Relaxed structures from a DFT study of an adlayer of atomic Ni on Ni-terminated δ-Ni2Si(100) (axes b < a < c)

They can include metastable forms and reference structures, such as a clean host or a free molecule. Learned potentials proposed many of the starting structures, and made any amorphous part.

A slab (Ni49Si24), relaxed in rev-vdW-DF2 with the first 32 atoms held:
73
Lattice="10.2355 0 0 -0.551 10.2207 0 0 0 22.5" pbc="T T F"
Ni 0.311 1.679 6
Ni 7.85 4.234 6
Ni 5.154 6.789 6
Ni 2.457 9.344 6
Ni 4.737 0.949 6.646
Ni 2.041 3.504 6.646
Ni 9.58 6.059 6.646
Ni 6.883 8.614 6.646
Si 9.008 0.055 6.872
Si 6.311 2.61 6.872
Si 3.615 5.165 6.872
Si 0.918 7.72 6.872
Si 2.542 1.332 7.232
Si -0.155 3.887 7.232
Si 7.384 6.443 7.232
Si 4.687 8.998 7.232
Ni 8.507 2.226 7.459
Ni 5.81 4.782 7.459
Ni 3.114 7.337 7.459
Ni 0.417 9.892 7.459
Ni 6.777 0.401 8.104
Ni 4.081 2.956 8.104
Ni 1.384 5.511 8.104
Ni 8.923 8.067 8.104
Ni 0.762 2.154 8.508
Ni 8.3 4.709 8.508
Ni 5.604 7.264 8.508
Ni 2.907 9.819 8.508
Ni 9.268 0.329 9.154
Ni 6.571 2.884 9.154
Ni 3.874 5.439 9.154
Ni 1.178 7.994 9.154
Si 4.991 1.216 9.406
Si 2.304 3.772 9.368
Si 9.85 6.345 9.388
Si 7.137 8.892 9.368
Si 8.733 2.48 9.789
Si 6.051 5.021 9.789
Si 3.345 7.561 9.776
Si 0.629 10.135 9.776
Ni 0.087 4.147 9.937
Ni 7.63 6.698 9.937
Ni 2.766 1.582 9.984
Ni 4.924 9.235 9.984
Ni 7.189 0.854 10.541
Ni 4.511 3.392 10.541
Ni 1.831 5.921 10.541
Ni 9.308 8.535 10.541
Ni 2.479 9.367 10.886
Ni 0.352 1.735 11.038
Ni 7.949 4.338 11.045
Ni 5.207 6.833 11.038
Ni 4.683 0.891 11.65
Ni 2.015 3.483 11.616
Ni 9.64 6.123 11.638
Ni 6.863 8.588 11.616
Si 8.948 0.014 12.241
Ni 8.479 2.241 12.201
Ni 5.827 4.754 12.201
Si 3.577 5.103 12.241
Ni 3.089 7.303 12.186
Ni 0.385 9.865 12.186
Si 6.235 2.529 12.263
Si -0.158 3.911 12.27
Si 7.408 6.441 12.27
Si 2.496 1.341 12.376
Si 4.699 8.953 12.376
Si 0.932 7.735 12.689
Ni 6.771 0.382 12.915
Ni 4.062 2.949 12.915
Ni 1.39 5.492 12.941
Ni 8.903 8.071 12.941
Ni 2.638 9.535 13.233

A slab (Ni49Si24), relaxed in rev-vdW-DF2 with the first 32 atoms held:
73
Lattice="10.2355 0 0 -0.551 10.2207 0 0 0 22.5" pbc="T T F"
Ni 0.311 1.679 6
Ni 7.85 4.234 6
Ni 5.154 6.789 6
Ni 2.457 9.344 6
Ni 4.737 0.949 6.646
Ni 2.041 3.504 6.646
Ni 9.58 6.059 6.646
Ni 6.883 8.614 6.646
Si 9.008 0.055 6.872
Si 6.311 2.61 6.872
Si 3.615 5.165 6.872
Si 0.918 7.72 6.872
Si 2.542 1.332 7.232
Si -0.155 3.887 7.232
Si 7.384 6.443 7.232
Si 4.687 8.998 7.232
Ni 8.507 2.226 7.459
Ni 5.81 4.782 7.459
Ni 3.114 7.337 7.459
Ni 0.417 9.892 7.459
Ni 6.777 0.401 8.104
Ni 4.081 2.956 8.104
Ni 1.384 5.511 8.104
Ni 8.923 8.067 8.104
Ni 0.762 2.154 8.508
Ni 8.3 4.709 8.508
Ni 5.604 7.264 8.508
Ni 2.907 9.819 8.508
Ni 9.268 0.329 9.154
Ni 6.571 2.884 9.154
Ni 3.874 5.439 9.154
Ni 1.178 7.994 9.154
Si 4.978 1.203 9.281
Si 2.288 3.782 9.35
Si 9.842 6.336 9.358
Si 7.148 8.877 9.355
Si 8.758 2.473 9.776
Si 6.043 5.047 9.774
Si 3.349 7.569 9.795
Si 0.637 10.138 9.795
Ni 2.764 1.584 9.921
Ni 0.086 4.141 9.944
Ni 7.625 6.698 9.945
Ni 4.928 9.233 9.924
Ni 7.266 0.807 10.523
Ni 4.461 3.466 10.523
Ni 1.807 5.956 10.545
Ni 9.342 8.511 10.545
Ni 7.894 4.282 11.003
Ni 0.316 1.735 11.072
Ni 5.211 6.796 11.073
Ni 2.472 9.358 11.051
Ni 4.681 0.891 11.498
Ni 2.048 3.474 11.603
Ni 9.559 6.037 11.592
Ni 6.85 8.619 11.607
Si 6.26 2.557 11.713
Ni 3.104 7.292 12.22
Ni 0.372 9.879 12.216
Si 8.91 0.01 12.332
Si 2.535 1.315 12.26
Ni 8.464 2.243 12.335
Si -0.159 3.876 12.277
Ni 5.829 4.739 12.339
Si 3.576 5.066 12.327
Si 7.374 6.437 12.277
Si 0.861 7.659 12.272
Si 4.668 8.992 12.262
Ni 6.681 0.477 12.908
Ni 4.158 2.865 12.908
Ni 1.361 5.48 12.905
Ni 8.894 8.041 12.906
Ni 6.506 2.813 13.829

A slab (Ni52Si24), relaxed in rev-vdW-DF2 with the first 32 atoms held:
76
Lattice="10.2355 0 0 -0.551 10.2207 0 0 0 22.5" pbc="T T F"
Ni 0.311 1.679 6
Ni 7.85 4.234 6
Ni 5.154 6.789 6
Ni 2.457 9.344 6
Ni 4.737 0.949 6.646
Ni 2.041 3.504 6.646
Ni 9.58 6.059 6.646
Ni 6.883 8.614 6.646
Si 9.008 0.055 6.872
Si 6.311 2.61 6.872
Si 3.615 5.165 6.872
Si 0.918 7.72 6.872
Si 2.542 1.332 7.232
Si -0.155 3.887 7.232
Si 7.384 6.443 7.232
Si 4.687 8.998 7.232
Ni 8.507 2.226 7.459
Ni 5.81 4.782 7.459
Ni 3.114 7.337 7.459
Ni 0.417 9.892 7.459
Ni 6.777 0.401 8.104
Ni 4.081 2.956 8.104
Ni 1.384 5.511 8.104
Ni 8.923 8.067 8.104
Ni 0.762 2.154 8.508
Ni 8.3 4.709 8.508
Ni 5.604 7.264 8.508
Ni 2.907 9.819 8.508
Ni 9.268 0.329 9.154
Ni 6.571 2.884 9.154
Ni 3.874 5.439 9.154
Ni 1.178 7.994 9.154
Si 5.002 1.228 9.466
Si 2.305 3.783 9.466
Si 9.844 6.338 9.466
Si 7.147 8.893 9.466
Si 8.74 2.472 9.76
Si 6.043 5.027 9.76
Si 3.346 7.583 9.76
Si 0.65 10.138 9.76
Ni 2.789 1.593 10.056
Ni 0.092 4.148 10.056
Ni 7.631 6.703 10.056
Ni 4.934 9.258 10.056
Ni 7.208 0.855 10.56
Ni 4.511 3.41 10.56
Ni 1.814 5.965 10.56
Ni 9.353 8.521 10.56
Ni 0.365 1.736 10.895
Ni 7.903 4.29 10.895
Ni 5.207 6.846 10.895
Ni 2.511 9.402 10.895
Ni 4.75 0.962 11.748
Ni 2.053 3.517 11.748
Ni 9.591 6.072 11.748
Ni 6.895 8.627 11.748
Ni 8.535 2.255 12.172
Ni 5.838 4.811 12.172
Ni 3.141 7.367 12.172
Ni 0.445 9.921 12.172
Si 9.04 0.089 12.452
Si 2.595 1.388 12.501
Si 6.344 2.645 12.454
Si -0.102 3.943 12.501
Si 3.647 5.2 12.454
Si 7.437 6.498 12.502
Si 0.95 7.754 12.452
Si 4.74 9.054 12.501
Ni 6.848 0.476 12.988
Ni 4.151 3.031 12.988
Ni 1.454 5.586 12.988
Ni 8.993 8.141 12.988
Ni 0.508 1.886 13.271
Ni 8.045 4.44 13.271
Ni 5.349 6.996 13.271
Ni 2.654 9.552 13.271

A slab (Ni52Si24), relaxed in rev-vdW-DF2 with the first 32 atoms held:
76
Lattice="10.2355 0 0 -0.551 10.2207 0 0 0 22.5" pbc="T T F"
Ni 0.311 1.679 6
Ni 7.85 4.234 6
Ni 5.154 6.789 6
Ni 2.457 9.344 6
Ni 4.737 0.949 6.646
Ni 2.041 3.504 6.646
Ni 9.58 6.059 6.646
Ni 6.883 8.614 6.646
Si 9.008 0.055 6.872
Si 6.311 2.61 6.872
Si 3.615 5.165 6.872
Si 0.918 7.72 6.872
Si 2.542 1.332 7.232
Si -0.155 3.887 7.232
Si 7.384 6.443 7.232
Si 4.687 8.998 7.232
Ni 8.507 2.226 7.459
Ni 5.81 4.782 7.459
Ni 3.114 7.337 7.459
Ni 0.417 9.892 7.459
Ni 6.777 0.401 8.104
Ni 4.081 2.956 8.104
Ni 1.384 5.511 8.104
Ni 8.923 8.067 8.104
Ni 0.762 2.154 8.508
Ni 8.3 4.709 8.508
Ni 5.604 7.264 8.508
Ni 2.907 9.819 8.508
Ni 9.268 0.329 9.154
Ni 6.571 2.884 9.154
Ni 3.874 5.439 9.154
Ni 1.178 7.994 9.154
Si 7.142 8.884 9.333
Si 5.001 1.228 9.429
Si 2.299 3.784 9.45
Si 9.831 6.324 9.446
Si 8.744 2.447 9.773
Si 6.028 5.034 9.767
Si 3.346 7.595 9.777
Si 0.651 10.129 9.786
Ni 2.795 1.589 9.992
Ni 0.079 4.14 10.039
Ni 4.936 9.261 10.014
Ni 7.613 6.696 10.051
Ni 1.798 5.965 10.545
Ni 9.393 8.461 10.546
Ni 7.162 0.896 10.554
Ni 4.501 3.402 10.551
Ni 0.39 1.746 10.898
Ni 7.867 4.229 10.889
Ni 5.23 6.887 10.929
Ni 2.527 9.445 11.018
Ni 7.016 8.75 11.545
Ni 4.768 0.924 11.71
Ni 2.048 3.517 11.722
Ni 9.482 6.019 11.722
Ni 8.54 2.196 12.208
Ni 5.792 4.799 12.168
Ni 3.098 7.368 12.171
Si 0.865 7.676 12.173
Ni 0.412 9.889 12.196
Si 2.59 1.32 12.38
Si 6.33 2.628 12.377
Si 4.787 8.98 12.418
Si -0.137 3.908 12.476
Si 3.595 5.176 12.534
Si 7.327 6.554 12.518
Si 9.088 0.111 12.888
Ni 6.832 0.457 12.983
Ni 4.12 2.97 12.958
Ni 1.384 5.573 12.951
Ni 8.979 8.108 12.987
Ni 8.011 4.468 13.244
Ni 0.542 1.865 13.274
Ni 5.185 6.88 13.35
Ni 6.79 8.535 13.898

A slab (Ni56Si24), relaxed in rev-vdW-DF2 with the first 32 atoms held:
80
Lattice="10.2355 0 0 -0.551 10.2207 0 0 0 22.5" pbc="T T F"
Ni 0.311 1.679 6
Ni 7.85 4.234 6
Ni 5.154 6.789 6
Ni 2.457 9.344 6
Ni 4.737 0.949 6.646
Ni 2.041 3.504 6.646
Ni 9.58 6.059 6.646
Ni 6.883 8.614 6.646
Si 9.008 0.055 6.872
Si 6.311 2.61 6.872
Si 3.615 5.165 6.872
Si 0.918 7.72 6.872
Si 2.542 1.332 7.232
Si -0.155 3.887 7.232
Si 7.384 6.443 7.232
Si 4.687 8.998 7.232
Ni 8.507 2.226 7.459
Ni 5.81 4.782 7.459
Ni 3.114 7.337 7.459
Ni 0.417 9.892 7.459
Ni 6.777 0.401 8.104
Ni 4.081 2.956 8.104
Ni 1.384 5.511 8.104
Ni 8.923 8.067 8.104
Ni 0.762 2.154 8.508
Ni 8.3 4.709 8.508
Ni 5.604 7.264 8.508
Ni 2.907 9.819 8.508
Ni 9.268 0.329 9.154
Ni 6.571 2.884 9.154
Ni 3.874 5.439 9.154
Ni 1.178 7.994 9.154
Si 9.818 6.297 9.332
Si 7.108 8.865 9.333
Si 4.997 1.226 9.458
Si 2.304 3.779 9.459
Si 0.685 10.175 9.726
Si 8.773 2.489 9.76
Si 6.043 5.027 9.771
Si 3.361 7.616 9.76
Ni 2.813 1.619 10.045
Ni 7.602 6.673 10.045
Ni 0.1 4.142 10.083
Ni 4.928 9.266 10.083
Ni 9.358 8.526 10.511
Ni 7.191 0.922 10.555
Ni 4.524 3.424 10.571
Ni 1.882 5.952 10.555
Ni 0.413 1.71 10.929
Ni 7.893 4.225 10.93
Ni 5.142 6.831 10.93
Ni 2.482 9.447 10.929
Ni 9.543 6.081 11.568
Ni 6.907 8.578 11.568
Si 9.034 0.065 11.764
Ni 4.823 0.968 11.76
Ni 2.056 3.591 11.76
Si 0.927 7.747 11.764
Ni 5.863 4.838 12.189
Ni 8.63 2.252 12.293
Ni 3.132 7.461 12.294
Si 2.637 1.433 12.44
Si 6.393 2.647 12.424
Si 3.648 5.249 12.425
Ni 0.475 9.953 12.391
Si -0.104 4.056 12.601
Si 4.853 9.058 12.6
Si 7.477 6.54 12.683
Ni 6.974 0.482 12.989
Ni 4.183 3.064 12.981
Ni 1.454 5.713 12.989
Ni 9.056 8.207 12.979
Ni 0.621 2.02 13.336
Ni 2.78 9.672 13.336
Ni 7.98 4.391 13.35
Ni 5.304 6.929 13.35
Ni 9.258 0.227 13.914
Ni 1.076 7.979 13.914
Ni 9.557 6.099 13.983
Ni 6.925 8.595 13.984

A slab (Ni56Si24), relaxed in rev-vdW-DF2 with the first 32 atoms held:
80
Lattice="10.2355 0 0 -0.551 10.2207 0 0 0 22.5" pbc="T T F"
Ni 0.311 1.679 6
Ni 7.85 4.234 6
Ni 5.154 6.789 6
Ni 2.457 9.344 6
Ni 4.737 0.949 6.646
Ni 2.041 3.504 6.646
Ni 9.58 6.059 6.646
Ni 6.883 8.614 6.646
Si 9.008 0.055 6.872
Si 6.311 2.61 6.872
Si 3.615 5.165 6.872
Si 0.918 7.72 6.872
Si 2.542 1.332 7.232
Si -0.155 3.887 7.232
Si 7.384 6.443 7.232
Si 4.687 8.998 7.232
Ni 8.507 2.226 7.459
Ni 5.81 4.782 7.459
Ni 3.114 7.337 7.459
Ni 0.417 9.892 7.459
Ni 6.777 0.401 8.104
Ni 4.081 2.956 8.104
Ni 1.384 5.511 8.104
Ni 8.923 8.067 8.104
Ni 0.762 2.154 8.508
Ni 8.3 4.709 8.508
Ni 5.604 7.264 8.508
Ni 2.907 9.819 8.508
Ni 9.268 0.329 9.154
Ni 6.571 2.884 9.154
Ni 3.874 5.439 9.154
Ni 1.178 7.994 9.154
Si 4.975 1.199 9.323
Si 9.817 6.31 9.323
Si 2.293 3.77 9.454
Si 7.135 8.88 9.454
Si 8.767 2.484 9.758
Si 6.054 5.055 9.757
Si 3.374 7.595 9.758
Si 0.661 10.166 9.757
Ni 2.78 1.601 10.067
Ni 0.101 4.14 10.066
Ni 7.622 6.712 10.067
Ni 4.943 9.25 10.067
Ni 7.262 0.837 10.552
Ni 4.491 3.464 10.552
Ni 1.869 5.948 10.552
Ni 9.333 8.574 10.552
Ni 0.336 1.706 10.929
Ni 7.908 4.294 10.916
Ni 5.179 6.816 10.929
Ni 2.515 9.404 10.916
Ni 4.764 0.976 11.553
Ni 9.606 6.086 11.553
Si 6.344 2.645 11.785
Ni 2.059 3.523 11.763
Si 0.95 7.755 11.785
Ni 6.901 8.634 11.763
Ni 8.558 2.288 12.274
Ni 5.868 4.839 12.274
Ni 3.164 7.398 12.274
Ni 0.474 9.949 12.274
Si 9.042 0.093 12.404
Si 3.649 5.204 12.404
Si 2.668 1.402 12.555
Si -0.094 4.017 12.554
Si 7.51 6.512 12.555
Si 4.749 9.128 12.554
Ni 6.864 0.546 12.991
Ni 4.224 3.051 12.989
Ni 1.472 5.656 12.991
Ni 9.066 8.161 12.989
Ni 0.573 1.957 13.291
Ni 5.415 7.067 13.29
Ni 8.022 4.417 13.38
Ni 2.629 9.528 13.38
Ni 6.439 2.744 13.948
Ni 1.046 7.854 13.948
Ni 4.739 0.949 13.977
Ni 9.582 6.059 13.976

A slab (Ni56Si24), relaxed in rev-vdW-DF2 with the first 32 atoms held:
80
Lattice="10.2355 0 0 -0.551 10.2207 0 0 0 22.5" pbc="T T F"
Ni 0.311 1.679 6
Ni 7.85 4.234 6
Ni 5.154 6.789 6
Ni 2.457 9.344 6
Ni 4.737 0.949 6.646
Ni 2.041 3.504 6.646
Ni 9.58 6.059 6.646
Ni 6.883 8.614 6.646
Si 9.008 0.055 6.872
Si 6.311 2.61 6.872
Si 3.615 5.165 6.872
Si 0.918 7.72 6.872
Si 2.542 1.332 7.232
Si -0.155 3.887 7.232
Si 7.384 6.443 7.232
Si 4.687 8.998 7.232
Ni 8.507 2.226 7.459
Ni 5.81 4.782 7.459
Ni 3.114 7.337 7.459
Ni 0.417 9.892 7.459
Ni 6.777 0.401 8.104
Ni 4.081 2.956 8.104
Ni 1.384 5.511 8.104
Ni 8.923 8.067 8.104
Ni 0.762 2.154 8.508
Ni 8.3 4.709 8.508
Ni 5.604 7.264 8.508
Ni 2.907 9.819 8.508
Ni 9.268 0.329 9.154
Ni 6.571 2.884 9.154
Ni 3.874 5.439 9.154
Ni 1.178 7.994 9.154
Si 2.297 3.764 9.353
Si 9.816 6.308 9.379
Si 7.129 8.884 9.353
Si 5 1.226 9.465
Si 8.758 2.454 9.776
Si 6.024 5.045 9.776
Si 3.368 7.589 9.769
Si 0.656 10.159 9.769
Ni 2.797 1.6 10.057
Ni 0.085 4.122 10.07
Ni 7.605 6.695 10.07
Ni 4.941 9.267 10.057
Ni 1.838 5.949 10.533
Ni 9.335 8.544 10.533
Ni 7.183 0.893 10.566
Ni 4.55 3.388 10.566
Ni 0.406 1.721 10.947
Ni 7.852 4.236 10.892
Ni 5.19 6.885 10.947
Ni 2.517 9.408 10.903
Ni 2.127 3.616 11.582
Ni 9.521 5.997 11.619
Ni 6.99 8.706 11.582
Si 0.895 7.696 11.735
Ni 4.747 0.959 11.754
Ni 8.562 2.245 12.203
Ni 5.826 4.837 12.203
Si 6.345 2.646 12.338
Ni 3.108 7.41 12.28
Ni 0.491 9.89 12.28
Si 2.551 1.46 12.511
Si 4.815 9.014 12.511
Si 9.074 0.089 12.639
Si -0.053 3.931 12.607
Si 3.646 5.233 12.639
Si 7.422 6.546 12.607
Ni 6.856 0.485 13.001
Ni 4.16 3.039 13.001
Ni 1.44 5.653 12.994
Ni 9.061 8.13 12.994
Ni 8.022 4.415 13.279
Ni 2.755 9.659 13.306
Ni 0.437 1.803 13.376
Ni 5.271 6.921 13.376
Ni 1.11 7.923 13.886
Ni 1.997 3.505 13.953
Ni 9.587 6.067 14.029
Ni 6.887 8.571 13.953

A slab (Ni56Si24), relaxed in rev-vdW-DF2 with the first 32 atoms held:
80
Lattice="10.2355 0 0 -0.551 10.2207 0 0 0 22.5" pbc="T T F"
Ni 0.311 1.679 6
Ni 7.85 4.234 6
Ni 5.154 6.789 6
Ni 2.457 9.344 6
Ni 4.737 0.949 6.646
Ni 2.041 3.504 6.646
Ni 9.58 6.059 6.646
Ni 6.883 8.614 6.646
Si 9.008 0.055 6.872
Si 6.311 2.61 6.872
Si 3.615 5.165 6.872
Si 0.918 7.72 6.872
Si 2.542 1.332 7.232
Si -0.155 3.887 7.232
Si 7.384 6.443 7.232
Si 4.687 8.998 7.232
Ni 8.507 2.226 7.459
Ni 5.81 4.782 7.459
Ni 3.114 7.337 7.459
Ni 0.417 9.892 7.459
Ni 6.777 0.401 8.104
Ni 4.081 2.956 8.104
Ni 1.384 5.511 8.104
Ni 8.923 8.067 8.104
Ni 0.762 2.154 8.508
Ni 8.3 4.709 8.508
Ni 5.604 7.264 8.508
Ni 2.907 9.819 8.508
Ni 9.268 0.329 9.154
Ni 6.571 2.884 9.154
Ni 3.874 5.439 9.154
Ni 1.178 7.994 9.154
Si 7.125 8.899 9.328
Si 9.832 6.303 9.354
Si 5 1.226 9.451
Si 2.299 3.765 9.455
Si 8.757 2.457 9.778
Si 6.032 5.041 9.766
Si 3.374 7.596 9.767
Si 0.647 10.145 9.764
Ni 2.796 1.594 10.037
Ni 7.623 6.716 9.982
Ni 0.085 4.119 10.077
Ni 4.94 9.267 10.062
Ni 1.862 5.93 10.535
Ni 7.18 0.914 10.57
Ni 4.509 3.412 10.562
Ni 9.347 8.534 10.564
Ni 0.392 1.689 10.928
Ni 7.87 4.253 10.9
Ni 2.495 9.414 10.911
Ni 5.221 6.883 10.953
Ni 9.538 6.035 11.591
Ni 7.021 8.766 11.553
Ni 4.772 0.933 11.731
Ni 2.031 3.528 11.755
Si 0.907 7.696 11.761
Ni 8.584 2.253 12.221
Ni 5.821 4.812 12.188
Si 6.357 2.659 12.337
Si 7.365 6.556 12.343
Ni 3.136 7.408 12.263
Ni 0.459 9.87 12.319
Si 2.597 1.375 12.446
Si 3.649 5.196 12.432
Si 4.846 8.999 12.529
Si -0.108 3.994 12.612
Si 9.075 0.093 12.743
Ni 6.851 0.543 13.006
Ni 4.155 3.007 12.97
Ni 1.501 5.645 12.96
Ni 9.01 8.083 13.09
Ni 0.54 1.902 13.3
Ni 7.977 4.445 13.31
Ni 2.769 9.615 13.315
Ni 5.272 6.868 13.415
Ni 1.127 7.866 13.905
Ni 6.793 8.652 13.917
Ni 9.702 5.971 14.03
Ni 7.458 6.482 14.544

A slab (Ni60Si24), relaxed in rev-vdW-DF2 with the first 32 atoms held:
84
Lattice="10.2355 0 0 -0.551 10.2207 0 0 0 22.5" pbc="T T F"
Ni 0.311 1.679 6
Ni 7.85 4.234 6
Ni 5.154 6.789 6
Ni 2.457 9.344 6
Ni 4.737 0.949 6.646
Ni 2.041 3.504 6.646
Ni 9.58 6.059 6.646
Ni 6.883 8.614 6.646
Si 9.008 0.055 6.872
Si 6.311 2.61 6.872
Si 3.615 5.165 6.872
Si 0.918 7.72 6.872
Si 2.542 1.332 7.232
Si -0.155 3.887 7.232
Si 7.384 6.443 7.232
Si 4.687 8.998 7.232
Ni 8.507 2.226 7.459
Ni 5.81 4.782 7.459
Ni 3.114 7.337 7.459
Ni 0.417 9.892 7.459
Ni 6.777 0.401 8.104
Ni 4.081 2.956 8.104
Ni 1.384 5.511 8.104
Ni 8.923 8.067 8.104
Ni 0.762 2.154 8.508
Ni 8.3 4.709 8.508
Ni 5.604 7.264 8.508
Ni 2.907 9.819 8.508
Ni 9.268 0.329 9.154
Ni 6.571 2.884 9.154
Ni 3.874 5.439 9.154
Ni 1.178 7.994 9.154
Si 4.971 1.196 9.346
Si 2.275 3.751 9.345
Si 9.813 6.306 9.346
Si 7.117 8.861 9.346
Si 8.772 2.506 9.749
Si 6.076 5.062 9.749
Si 3.379 7.617 9.748
Si 0.683 10.172 9.748
Ni 2.787 1.591 10.074
Ni 0.091 4.147 10.072
Ni 7.63 6.702 10.074
Ni 4.933 9.257 10.075
Ni 7.227 0.876 10.543
Ni 4.53 3.432 10.543
Ni 1.835 5.987 10.543
Ni 9.374 8.541 10.543
Ni 0.346 1.715 10.939
Ni 7.885 4.27 10.938
Ni 5.187 6.825 10.938
Ni 2.491 9.38 10.939
Ni 4.755 0.968 11.598
Ni 2.058 3.524 11.598
Ni 9.598 6.078 11.599
Ni 6.901 8.633 11.599
Si 9.049 0.097 11.825
Si 6.351 2.653 11.825
Si 3.654 5.208 11.827
Si 0.959 7.762 11.827
Ni 8.591 2.315 12.383
Ni 5.894 4.87 12.383
Ni 3.197 7.425 12.384
Ni 0.501 9.98 12.384
Si 2.688 1.487 12.645
Si -0.009 4.041 12.644
Si 7.531 6.597 12.646
Si 4.834 9.153 12.646
Ni 6.945 0.578 13.027
Ni 4.248 3.133 13.027
Ni 1.551 5.688 13.027
Ni 9.09 8.243 13.027
Ni 0.565 1.947 13.383
Ni 8.104 4.502 13.383
Ni 5.408 7.057 13.382
Ni 2.711 9.613 13.383
Ni 9.213 0.272 13.976
Ni 4.821 1.036 14.017
Ni 6.518 2.825 13.976
Ni 2.124 3.591 14.017
Ni 3.821 5.382 13.977
Ni 9.661 6.147 14.017
Ni 1.123 7.939 13.977
Ni 6.965 8.702 14.017

A slab (Ni60Si24, net moment 2.2 μB), relaxed in rev-vdW-DF2 with the first 32 atoms held:
84
Lattice="10.2355 0 0 -0.551 10.2207 0 0 0 22.5" pbc="T T F"
Ni 0.311 1.679 6
Ni 7.85 4.234 6
Ni 5.154 6.789 6
Ni 2.457 9.344 6
Ni 4.737 0.949 6.646
Ni 2.041 3.504 6.646
Ni 9.58 6.059 6.646
Ni 6.883 8.614 6.646
Si 9.008 0.055 6.872
Si 6.311 2.61 6.872
Si 3.615 5.165 6.872
Si 0.918 7.72 6.872
Si 2.542 1.332 7.232
Si -0.155 3.887 7.232
Si 7.384 6.443 7.232
Si 4.687 8.998 7.232
Ni 8.507 2.226 7.459
Ni 5.81 4.782 7.459
Ni 3.114 7.337 7.459
Ni 0.417 9.892 7.459
Ni 6.777 0.401 8.104
Ni 4.081 2.956 8.104
Ni 1.384 5.511 8.104
Ni 8.923 8.067 8.104
Ni 0.762 2.154 8.508
Ni 8.3 4.709 8.508
Ni 5.604 7.264 8.508
Ni 2.907 9.819 8.508
Ni 9.268 0.329 9.154
Ni 6.571 2.884 9.154
Ni 3.874 5.439 9.154
Ni 1.178 7.994 9.154
Si 4.967 1.218 9.337
Si 9.819 6.305 9.348
Si 7.129 8.854 9.334
Si 2.3 3.774 9.464
Si 8.789 2.501 9.739
Si 0.679 10.182 9.744
Si 6.054 5.047 9.775
Si 3.357 7.599 9.75
Ni 4.936 9.255 9.993
Ni 2.788 1.611 10.085
Ni 0.117 4.157 10.073
Ni 7.609 6.678 10.06
Ni 7.222 0.882 10.512
Ni 9.371 8.531 10.527
Ni 4.5 3.472 10.573
Ni 1.886 5.959 10.585
Ni 7.927 4.243 10.931
Ni 2.48 9.392 10.94
Ni 0.364 1.733 10.95
Ni 5.116 6.807 10.954
Ni 4.747 0.956 11.585
Ni 9.555 6.099 11.595
Ni 6.897 8.557 11.585
Si 9.022 0.058 11.801
Si 6.345 2.631 11.837
Ni 2.104 3.562 11.785
Si 0.932 7.763 11.816
Ni 8.584 2.257 12.346
Ni 5.926 4.846 12.282
Si 3.683 5.233 12.441
Ni 3.112 7.41 12.385
Si 4.751 9.031 12.374
Ni 0.465 9.999 12.399
Si -0.079 4.03 12.52
Si 2.686 1.456 12.59
Si 7.501 6.575 12.752
Ni 6.88 0.455 12.884
Ni 4.289 3.081 13.02
Ni 1.451 5.675 13.024
Ni 9.083 8.255 13.001
Ni 0.606 2.028 13.36
Ni 8.081 4.434 13.389
Ni 5.33 6.975 13.38
Ni 2.689 9.615 13.395
Ni 9.148 0.31 13.981
Ni 6.601 2.671 14.018
Ni 9.582 6.155 14.019
Ni 1.069 7.95 13.979
Ni 4.818 1.029 14.077
Ni 6.989 8.62 14.073
Ni 4.689 8.965 14.617
Ni 6.886 0.454 15.15

A slab (Ni60Si24), relaxed in rev-vdW-DF2 with the first 32 atoms held:
84
Lattice="10.2355 0 0 -0.551 10.2207 0 0 0 22.5" pbc="T T F"
Ni 0.311 1.679 6
Ni 7.85 4.234 6
Ni 5.154 6.789 6
Ni 2.457 9.344 6
Ni 4.737 0.949 6.646
Ni 2.041 3.504 6.646
Ni 9.58 6.059 6.646
Ni 6.883 8.614 6.646
Si 9.008 0.055 6.872
Si 6.311 2.61 6.872
Si 3.615 5.165 6.872
Si 0.918 7.72 6.872
Si 2.542 1.332 7.232
Si -0.155 3.887 7.232
Si 7.384 6.443 7.232
Si 4.687 8.998 7.232
Ni 8.507 2.226 7.459
Ni 5.81 4.782 7.459
Ni 3.114 7.337 7.459
Ni 0.417 9.892 7.459
Ni 6.777 0.401 8.104
Ni 4.081 2.956 8.104
Ni 1.384 5.511 8.104
Ni 8.923 8.067 8.104
Ni 0.762 2.154 8.508
Ni 8.3 4.709 8.508
Ni 5.604 7.264 8.508
Ni 2.907 9.819 8.508
Ni 9.268 0.329 9.154
Ni 6.571 2.884 9.154
Ni 3.874 5.439 9.154
Ni 1.178 7.994 9.154
Si 7.11 8.854 9.325
Si 4.967 1.203 9.362
Si 2.313 3.766 9.382
Si 9.816 6.324 9.355
Si 8.781 2.499 9.715
Si 0.677 10.191 9.749
Si 6.05 5.047 9.784
Si 3.357 7.578 9.781
Ni 0.12 4.17 9.982
Ni 2.791 1.599 10.103
Ni 7.608 6.687 10.069
Ni 4.916 9.239 10.054
Ni 7.213 0.871 10.529
Ni 9.375 8.533 10.516
Ni 4.517 3.443 10.561
Ni 1.847 5.961 10.595
Ni 7.938 4.23 10.928
Ni 2.471 9.384 10.926
Ni 0.348 1.778 10.956
Ni 5.169 6.826 10.954
Ni 4.767 0.919 11.612
Ni 2.155 3.594 11.635
Ni 9.542 6.104 11.612
Ni 6.889 8.628 11.57
Si 9.05 0.114 11.77
Si 6.372 2.634 11.805
Si 0.929 7.752 11.831
Si -0.072 3.96 12.311
Ni 5.907 4.851 12.274
Ni 3.135 7.39 12.309
Ni 0.494 10.016 12.373
Ni 8.575 2.268 12.45
Si 2.703 1.487 12.64
Si 3.644 5.204 12.676
Si 7.465 6.61 12.694
Si 4.824 9.071 12.66
Ni 6.943 0.507 13.001
Ni 4.363 3.043 13.026
Ni 9.039 8.321 12.956
Ni 1.39 5.667 13.108
Ni 0.616 2.001 13.422
Ni 8.106 4.51 13.376
Ni 5.284 6.938 13.383
Ni 2.7 9.584 13.358
Ni 9.213 0.293 13.945
Ni 4.851 0.958 14.038
Ni 6.609 2.733 13.975
Ni 2.285 3.591 14.032
Ni 0.997 8.026 13.976
Ni 6.91 8.611 13.999
Ni 9.481 6.313 14.083
Ni -0.004 4.101 14.513
